Relaxed structures from a DFT study of these cases:
- the reaction Et2S → C4H9S* + H* (by C-H scission; Et2S = diethyl sulfide) on bare Mo(110)
- the reaction Et2S → C2H5S* + C2H5* (Et2S = diethyl sulfide) on bare Mo(110)
- diethyl sulfide adsorbed on bare Mo(110)

They can include metastable forms and reference structures, such as a clean host or a free molecule. Learned potentials proposed many of the starting structures, and made any amorphous part.

A slab (C4H10Mo64S), relaxed in r2SCAN+rVV10 with the first 32 atoms held:
79
Lattice="10.8912 0 0 -3.6304 10.2683 0 0 0 27.5" pbc="T T F"
Mo 0.908 1.284 6
Mo 3.63 1.284 6
Mo 6.353 1.284 6
Mo 9.076 1.284 6
Mo 0 3.851 6
Mo 2.723 3.851 6
Mo 5.446 3.851 6
Mo 8.168 3.851 6
Mo -0.908 6.418 6
Mo 1.815 6.418 6
Mo 4.538 6.418 6
Mo 7.261 6.418 6
Mo -1.815 8.985 6
Mo 0.908 8.985 6
Mo 3.63 8.985 6
Mo 6.353 8.985 6
Mo 0 0 8.223
Mo 2.723 0 8.223
Mo 5.446 0 8.223
Mo 8.168 0 8.223
Mo -0.908 2.567 8.223
Mo 1.815 2.567 8.223
Mo 4.538 2.567 8.223
Mo 7.261 2.567 8.223
Mo -1.815 5.134 8.223
Mo 0.908 5.134 8.223
Mo 3.63 5.134 8.223
Mo 6.353 5.134 8.223
Mo -2.723 7.701 8.223
Mo 0 7.701 8.223
Mo 2.723 7.701 8.223
Mo 5.446 7.701 8.223
Mo 6.357 1.282 10.444
Mo 2.705 3.846 10.443
Mo -0.907 6.417 10.449
Mo 7.279 6.423 10.443
Mo 3.626 8.987 10.445
Mo 0.906 1.282 10.458
Mo 3.634 1.282 10.459
Mo 9.078 1.281 10.451
Mo -0.001 3.852 10.45
Mo 5.437 3.858 10.464
Mo 8.165 3.855 10.453
Mo 1.818 6.412 10.454
Mo 4.546 6.41 10.464
Mo -1.814 8.988 10.46
Mo 0.905 8.986 10.451
Mo 6.35 8.986 10.458
Mo 0.006 0 12.593
Mo 2.716 0 12.595
Mo 8.161 0.009 12.594
Mo 4.538 2.539 12.556
Mo 7.276 2.544 12.586
Mo 1.805 2.572 12.584
Mo 9.982 2.567 12.589
Mo 0.91 5.136 12.594
Mo 9.072 5.134 12.593
Mo -2.712 7.697 12.585
Mo 0.003 7.702 12.59
Mo 2.707 7.725 12.588
Mo 5.445 7.73 12.556
Mo 1.822 10.261 12.593
Mo 6.393 5.094 12.657
Mo 3.59 5.176 12.658
S 4.992 5.137 14.645
H 4.642 2.883 15.267
H 5.344 7.393 15.259
H 7.103 3.251 15.605
H 2.884 7.023 15.607
C 5.017 3.737 15.843
C 4.972 6.54 15.839
C 6.392 3.464 16.409
C 3.599 6.814 16.409
H 4.275 3.973 16.609
H 5.718 6.307 16.602
H 6.776 4.308 16.984
H 3.219 5.972 16.989
H 6.352 2.594 17.067
H 3.641 7.687 17.063

A slab (C4H10Mo64S), relaxed in r2SCAN+rVV10 with the first 32 atoms held:
79
Lattice="10.8912 0 0 -3.6304 10.2683 0 0 0 27.5" pbc="T T F"
Mo 0.908 1.284 6
Mo 3.63 1.284 6
Mo 6.353 1.284 6
Mo 9.076 1.284 6
Mo 0 3.851 6
Mo 2.723 3.851 6
Mo 5.446 3.851 6
Mo 8.168 3.851 6
Mo -0.908 6.418 6
Mo 1.815 6.418 6
Mo 4.538 6.418 6
Mo 7.261 6.418 6
Mo -1.815 8.985 6
Mo 0.908 8.985 6
Mo 3.63 8.985 6
Mo 6.353 8.985 6
Mo 0 0 8.223
Mo 2.723 0 8.223
Mo 5.446 0 8.223
Mo 8.168 0 8.223
Mo -0.908 2.567 8.223
Mo 1.815 2.567 8.223
Mo 4.538 2.567 8.223
Mo 7.261 2.567 8.223
Mo -1.815 5.134 8.223
Mo 0.908 5.134 8.223
Mo 3.63 5.134 8.223
Mo 6.353 5.134 8.223
Mo -2.723 7.701 8.223
Mo 0 7.701 8.223
Mo 2.723 7.701 8.223
Mo 5.446 7.701 8.223
Mo 3.633 1.265 10.442
Mo 8.173 3.847 10.443
Mo -0.005 3.855 10.444
Mo 4.535 6.436 10.442
Mo 0.908 8.983 10.45
Mo 0.905 1.287 10.457
Mo 6.347 1.286 10.454
Mo 9.078 1.282 10.451
Mo 2.733 3.845 10.464
Mo 5.435 3.855 10.464
Mo -0.91 6.419 10.451
Mo 1.821 6.416 10.454
Mo 7.263 6.414 10.458
Mo -1.817 8.983 10.459
Mo 3.629 8.987 10.451
Mo 6.354 8.986 10.459
Mo 5.442 0.006 12.594
Mo 8.169 0.002 12.591
Mo 1.79 2.557 12.553
Mo 7.288 2.561 12.585
Mo 9.973 2.572 12.593
Mo -1.806 5.13 12.594
Mo 0.88 5.14 12.586
Mo 6.378 5.143 12.553
Mo -2.724 7.707 12.594
Mo -0.003 7.697 12.591
Mo 2.724 7.696 12.594
Mo 5.437 7.708 12.585
Mo -3.629 10.261 12.592
Mo -0.9 10.26 12.585
Mo 4.592 2.545 12.662
Mo 3.576 5.156 12.662
S 4.092 3.854 14.653
H 1.893 3.249 15.223
H 6.299 4.452 15.206
H 3.315 1.247 15.825
C 2.79 3.335 15.848
C 5.404 4.376 15.836
H 4.892 6.468 15.799
H 5.561 3.543 16.524
H 2.631 4.174 16.53
C 5.092 5.683 16.532
C 3.112 2.036 16.553
H 5.954 5.989 17.129
H 2.255 1.729 17.156
H 3.973 2.126 17.217
H 4.233 5.603 17.2

A slab (C4H10Mo64S), relaxed in r2SCAN+rVV10 with the first 32 atoms held:
79
Lattice="10.8912 0 0 -3.6304 10.2683 0 0 0 27.5" pbc="T T F"
Mo 0.908 1.284 6
Mo 3.63 1.284 6
Mo 6.353 1.284 6
Mo 9.076 1.284 6
Mo 0 3.851 6
Mo 2.723 3.851 6
Mo 5.446 3.851 6
Mo 8.168 3.851 6
Mo -0.908 6.418 6
Mo 1.815 6.418 6
Mo 4.538 6.418 6
Mo 7.261 6.418 6
Mo -1.815 8.985 6
Mo 0.908 8.985 6
Mo 3.63 8.985 6
Mo 6.353 8.985 6
Mo 0 0 8.223
Mo 2.723 0 8.223
Mo 5.446 0 8.223
Mo 8.168 0 8.223
Mo -0.908 2.567 8.223
Mo 1.815 2.567 8.223
Mo 4.538 2.567 8.223
Mo 7.261 2.567 8.223
Mo -1.815 5.134 8.223
Mo 0.908 5.134 8.223
Mo 3.63 5.134 8.223
Mo 6.353 5.134 8.223
Mo -2.723 7.701 8.223
Mo 0 7.701 8.223
Mo 2.723 7.701 8.223
Mo 5.446 7.701 8.223
Mo 0.926 1.287 10.44
Mo 3.633 1.282 10.449
Mo 8.164 3.853 10.442
Mo -0.906 6.416 10.449
Mo 7.266 6.414 10.444
Mo 0.905 8.985 10.448
Mo 3.614 8.982 10.445
Mo 6.357 1.278 10.454
Mo 9.085 1.276 10.465
Mo -0.005 3.852 10.457
Mo 2.724 3.852 10.46
Mo 5.444 3.851 10.452
Mo 1.813 6.417 10.46
Mo 4.541 6.416 10.458
Mo -1.819 8.991 10.455
Mo 6.346 8.993 10.465
Mo -0.909 2.596 12.553
Mo 1.825 2.561 12.582
Mo 4.54 2.566 12.59
Mo 7.249 2.588 12.588
Mo 0.912 5.136 12.591
Mo 3.623 5.133 12.594
Mo 6.36 5.123 12.592
Mo 9.068 5.142 12.595
Mo -2.703 7.675 12.584
Mo 0 7.699 12.591
Mo 2.708 7.706 12.584
Mo 5.446 7.673 12.554
Mo -0.913 10.266 12.592
Mo 1.818 10.267 12.595
Mo 8.126 0.043 12.662
Mo -3.598 10.227 12.665
S 5.89 10.191 14.66
H 5.664 7.871 15.07
H 0.403 2.271 15.361
H 8.815 2.008 15.538
C 5.839 8.711 15.756
H -2.914 8.471 15.897
C 9.487 1.253 15.952
C -0.04 1.832 16.26
H 4.945 8.822 16.375
H 0.654 1.083 16.641
C 7.103 8.491 16.555
H 9.01 0.802 16.825
H -0.142 2.628 17.002
H 7.044 7.531 17.072
H 7.249 9.269 17.306

A slab (C4H10Mo64S), relaxed in r2SCAN+rVV10 with the first 32 atoms held:
79
Lattice="10.8912 0 0 -3.6304 10.2683 0 0 0 27.5" pbc="T T F"
Mo 0.908 1.284 6
Mo 3.63 1.284 6
Mo 6.353 1.284 6
Mo 9.076 1.284 6
Mo 0 3.851 6
Mo 2.723 3.851 6
Mo 5.446 3.851 6
Mo 8.168 3.851 6
Mo -0.908 6.418 6
Mo 1.815 6.418 6
Mo 4.538 6.418 6
Mo 7.261 6.418 6
Mo -1.815 8.985 6
Mo 0.908 8.985 6
Mo 3.63 8.985 6
Mo 6.353 8.985 6
Mo 0 0 8.223
Mo 2.723 0 8.223
Mo 5.446 0 8.223
Mo 8.168 0 8.223
Mo -0.908 2.567 8.223
Mo 1.815 2.567 8.223
Mo 4.538 2.567 8.223
Mo 7.261 2.567 8.223
Mo -1.815 5.134 8.223
Mo 0.908 5.134 8.223
Mo 3.63 5.134 8.223
Mo 6.353 5.134 8.223
Mo -2.723 7.701 8.223
Mo 0 7.701 8.223
Mo 2.723 7.701 8.223
Mo 5.446 7.701 8.223
Mo 0.892 1.281 10.448
Mo 9.074 1.284 10.448
Mo 8.171 3.849 10.447
Mo 5.458 3.856 10.444
Mo -0.91 6.42 10.449
Mo 1.814 6.417 10.444
Mo 0.911 8.982 10.441
Mo 3.631 8.984 10.448
Mo 3.623 1.29 10.466
Mo 6.349 1.291 10.454
Mo 0.004 3.845 10.454
Mo 2.735 3.845 10.473
Mo 4.536 6.42 10.457
Mo 7.263 6.419 10.458
Mo -1.812 8.982 10.457
Mo 6.35 8.981 10.459
Mo 8.167 0.001 12.59
Mo 10.876 0.006 12.585
Mo -0.907 2.565 12.598
Mo 7.256 2.567 12.593
Mo -1.814 5.134 12.591
Mo 6.37 5.125 12.575
Mo 0.883 5.151 12.579
Mo 3.627 5.159 12.588
Mo 0.009 7.689 12.59
Mo 2.71 7.719 12.581
Mo 5.456 7.706 12.584
Mo 8.163 7.701 12.592
Mo -0.91 10.236 12.554
Mo 1.839 10.241 12.587
Mo 4.573 2.513 12.666
Mo 1.77 2.609 12.667
S 3.162 2.383 14.646
H 3.006 5.418 14.863
H 2.712 0.073 15.046
H 4.669 4.892 15.31
H 5.172 0.331 15.5
C 3.095 0.871 15.699
C 3.633 4.954 15.651
C 3.094 3.606 16.044
C 4.433 0.494 16.292
H 2.044 3.647 16.339
H 2.324 1.063 16.45
H 3.591 5.652 16.49
H 3.681 3.164 16.851
H 0.705 9.832 16.855
H 4.822 1.262 16.962

A slab (C4H10Mo64S), relaxed in r2SCAN+rVV10 with the first 32 atoms held:
79
Lattice="10.8912 0 0 -3.6304 10.2683 0 0 0 27.5" pbc="T T F"
Mo 0.908 1.284 6
Mo 3.63 1.284 6
Mo 6.353 1.284 6
Mo 9.076 1.284 6
Mo 0 3.851 6
Mo 2.723 3.851 6
Mo 5.446 3.851 6
Mo 8.168 3.851 6
Mo -0.908 6.418 6
Mo 1.815 6.418 6
Mo 4.538 6.418 6
Mo 7.261 6.418 6
Mo -1.815 8.985 6
Mo 0.908 8.985 6
Mo 3.63 8.985 6
Mo 6.353 8.985 6
Mo 0 0 8.223
Mo 2.723 0 8.223
Mo 5.446 0 8.223
Mo 8.168 0 8.223
Mo -0.908 2.567 8.223
Mo 1.815 2.567 8.223
Mo 4.538 2.567 8.223
Mo 7.261 2.567 8.223
Mo -1.815 5.134 8.223
Mo 0.908 5.134 8.223
Mo 3.63 5.134 8.223
Mo 6.353 5.134 8.223
Mo -2.723 7.701 8.223
Mo 0 7.701 8.223
Mo 2.723 7.701 8.223
Mo 5.446 7.701 8.223
Mo 9.078 1.282 10.448
Mo 2.724 3.85 10.447
Mo 8.166 3.838 10.447
Mo 1.819 6.415 10.44
Mo 4.539 6.418 10.444
Mo -1.818 9.001 10.445
Mo 3.628 8.986 10.448
Mo 0.906 1.285 10.45
Mo 3.633 1.288 10.461
Mo 6.352 1.28 10.459
Mo -0.008 3.853 10.454
Mo 5.442 3.852 10.456
Mo -0.917 6.422 10.465
Mo 7.27 6.407 10.473
Mo 0.911 8.983 10.456
Mo 6.358 8.983 10.454
Mo 2.712 0.011 12.586
Mo 5.447 0.006 12.591
Mo 8.17 -0.001 12.592
Mo -0.909 2.574 12.595
Mo 1.815 2.568 12.593
Mo 4.534 2.555 12.585
Mo 7.274 2.554 12.575
Mo 0.942 5.12 12.583
Mo 3.61 5.141 12.579
Mo 6.331 5.129 12.591
Mo 0.03 7.713 12.551
Mo 2.739 7.697 12.59
Mo 5.422 7.722 12.58
Mo -3.627 10.267 12.596
Mo -1.75 5.122 12.668
Mo 8.113 7.732 12.666
S -2.106 6.508 14.65
H 5.864 5.661 14.86
H 0.113 7.276 14.995
H 6.925 4.251 15.23
C 6.521 5.191 15.618
C -0.724 7.131 15.696
H -1.43 9.165 15.747
C 7.613 6.135 16.04
H -0.437 6.305 16.353
H 7.217 7.097 16.368
C -1.052 8.407 16.438
H 5.862 4.954 16.456
H 8.232 5.706 16.831
H -0.143 8.798 16.901
H -1.79 8.25 17.225

A slab (C4H10Mo64S), relaxed in r2SCAN+rVV10 with the first 32 atoms held:
79
Lattice="10.8912 0 0 -3.6304 10.2683 0 0 0 27.5" pbc="T T F"
Mo 0.908 1.284 6
Mo 3.63 1.284 6
Mo 6.353 1.284 6
Mo 9.076 1.284 6
Mo 0 3.851 6
Mo 2.723 3.851 6
Mo 5.446 3.851 6
Mo 8.168 3.851 6
Mo -0.908 6.418 6
Mo 1.815 6.418 6
Mo 4.538 6.418 6
Mo 7.261 6.418 6
Mo -1.815 8.985 6
Mo 0.908 8.985 6
Mo 3.63 8.985 6
Mo 6.353 8.985 6
Mo 0 0 8.223
Mo 2.723 0 8.223
Mo 5.446 0 8.223
Mo 8.168 0 8.223
Mo -0.908 2.567 8.223
Mo 1.815 2.567 8.223
Mo 4.538 2.567 8.223
Mo 7.261 2.567 8.223
Mo -1.815 5.134 8.223
Mo 0.908 5.134 8.223
Mo 3.63 5.134 8.223
Mo 6.353 5.134 8.223
Mo -2.723 7.701 8.223
Mo 0 7.701 8.223
Mo 2.723 7.701 8.223
Mo 5.446 7.701 8.223
Mo 0.904 1.287 10.444
Mo 8.153 3.816 10.42
Mo 4.54 6.418 10.438
Mo 0.92 9.012 10.43
Mo 3.626 1.287 10.458
Mo 6.357 1.282 10.456
Mo 9.08 1.28 10.452
Mo -0.001 3.85 10.457
Mo 2.707 3.855 10.458
Mo 5.439 3.852 10.456
Mo -0.906 6.421 10.456
Mo 1.809 6.421 10.465
Mo 7.267 6.417 10.46
Mo -1.806 8.994 10.459
Mo 3.64 8.983 10.454
Mo 6.367 8.978 10.458
Mo 2.711 0.02 12.592
Mo 8.165 0 12.591
Mo 7.257 2.535 12.572
Mo -0.904 2.571 12.593
Mo 1.801 2.587 12.592
Mo 4.531 2.573 12.584
Mo 3.63 5.143 12.601
Mo 6.323 5.133 12.575
Mo 9.068 5.08 12.553
Mo 0.033 7.668 12.638
Mo 2.784 7.69 12.572
Mo 5.463 7.683 12.602
Mo -3.617 10.26 12.592
Mo 1.823 10.259 12.603
Mo 0.968 5.161 12.677
Mo 8.13 7.731 12.687
H 0.38 9.385 13.674
S -1.718 6.448 14.531
C 0.089 6.571 14.619
H 0.426 5.498 14.727
H 1.724 7.464 15.691
C 0.643 7.347 15.806
H 8.711 3.859 15.92
H 0.205 8.345 15.856
H 7.413 6.008 16.026
C 8.492 5.986 16.187
C 8.999 4.633 16.634
H -0.805 4.621 16.728
H 0.461 6.835 16.759
H -2.126 6.796 16.866
H 8.575 4.383 17.609

A slab (C4H10Mo64S), relaxed in r2SCAN+rVV10 with the first 32 atoms held:
79
Lattice="10.8912 0 0 -3.6304 10.2683 0 0 0 27.5" pbc="T T F"
Mo 0.908 1.284 6
Mo 3.63 1.284 6
Mo 6.353 1.284 6
Mo 9.076 1.284 6
Mo 0 3.851 6
Mo 2.723 3.851 6
Mo 5.446 3.851 6
Mo 8.168 3.851 6
Mo -0.908 6.418 6
Mo 1.815 6.418 6
Mo 4.538 6.418 6
Mo 7.261 6.418 6
Mo -1.815 8.985 6
Mo 0.908 8.985 6
Mo 3.63 8.985 6
Mo 6.353 8.985 6
Mo 0 0 8.223
Mo 2.723 0 8.223
Mo 5.446 0 8.223
Mo 8.168 0 8.223
Mo -0.908 2.567 8.223
Mo 1.815 2.567 8.223
Mo 4.538 2.567 8.223
Mo 7.261 2.567 8.223
Mo -1.815 5.134 8.223
Mo 0.908 5.134 8.223
Mo 3.63 5.134 8.223
Mo 6.353 5.134 8.223
Mo -2.723 7.701 8.223
Mo 0 7.701 8.223
Mo 2.723 7.701 8.223
Mo 5.446 7.701 8.223
Mo 9.066 1.281 10.437
Mo 5.452 3.876 10.419
Mo 1.817 6.422 10.445
Mo 7.256 6.426 10.447
Mo -1.836 8.976 10.418
Mo 0.905 1.278 10.462
Mo 3.638 1.279 10.451
Mo 6.348 1.292 10.466
Mo 0.012 3.849 10.458
Mo 8.17 3.848 10.463
Mo 2.723 3.855 10.467
Mo -0.896 6.412 10.464
Mo 4.536 6.418 10.454
Mo 0.896 8.988 10.469
Mo 3.626 8.983 10.457
Mo 6.351 8.988 10.456
Mo 2.683 0.018 12.627
Mo 8.166 0.015 12.596
Mo -0.916 2.597 12.633
Mo 1.805 2.591 12.598
Mo 4.537 2.603 12.625
Mo 7.287 2.574 12.583
Mo 3.645 5.134 12.587
Mo 6.341 5.144 12.59
Mo 9.002 5.179 12.561
Mo -0.005 7.693 12.553
Mo 2.717 7.693 12.595
Mo 5.439 7.704 12.589
Mo 8.16 7.703 12.589
Mo 1.884 10.223 12.642
Mo -3.618 10.259 12.577
Mo 0.908 5.096 12.721
S 4.109 0.965 14.352
C 0.588 3.398 14.41
H -0.38 2.858 14.645
H 0.457 5.687 14.599
H 1.358 2.727 14.844
C 0.595 4.711 15.19
H 1.521 4.847 15.748
H 6.627 0.802 15.949
H -0.264 4.78 15.862
H 5.936 2.416 16.147
C 4.481 0.822 16.161
H 0.756 10.026 16.382
C 5.854 1.374 16.466
H 3.683 1.369 16.668
H 6.043 1.325 17.542
